Relaxed structures: LaPtAlGe

In LaPtAlGe, every La atom was replaced by Sc or Y. Each began in the structure of LaPtAlGe, and the atoms and the lattice relaxed within its symmetry.

LaPtAlGe (Cmcm), relaxed in PBEsol (GPAW):
{"group": "Cmcm", "cell": {"a": 4.299, "b": 17.869, "c": 4.304}, "sites": [["Al", "4c", 0, 0.2503, 0.75], ["Ge", "4c", 0, 0.4618, 0.25], ["La", "4c", 0, 0.1023, 0.25], ["Pt", "4c", 0, 0.3247, 0.25]]}

ScPtAlGe (Cmcm), unstable to distortion according to a learned potential, relaxed in r2SCAN (VASP) (doubtful: it relaxed to a cell whose proportions differ from the given one's by over 8%):
{"group": "Cmcm", "cell": {"a": 3.569, "b": 18.611, "c": 4.231}, "sites": [["Al", "4c", 0, 0.2593, 0.75], ["Ge", "4c", 0, 0.4664, 0.25], ["Pt", "4c", 0, 0.3353, 0.25], ["Sc", "4c", 0, 0.0938, 0.25]]}

YPtAlGe (Cmcm), held on the lattice of LaPtAlGe, relaxed in PBEsol (GPAW):
{"group": "Cmcm", "cell": {"a": 4.3, "b": 17.87, "c": 4.303}, "sites": [["Al", "4c", 0, 0.2502, 0.75], ["Ge", "4c", 0, 0.4625, 0.25], ["Pt", "4c", 0, 0.3265, 0.25], ["Y", "4c", 0, 0.1038, 0.25]]}

YPtAlGe (Cmcm), held on the lattice of LaPtAlGe, relaxed in r2SCAN (VASP):
{"group": "Cmcm", "cell": {"a": 4.345, "b": 17.984, "c": 4.312}, "sites": [["Al", "4c", 0, 0.2501, 0.25], ["Ge", "4c", 0, 0.4615, 0.75], ["Pt", "4c", 0, 0.3258, 0.75], ["Y", "4c", 0, 0.1048, 0.75]]}
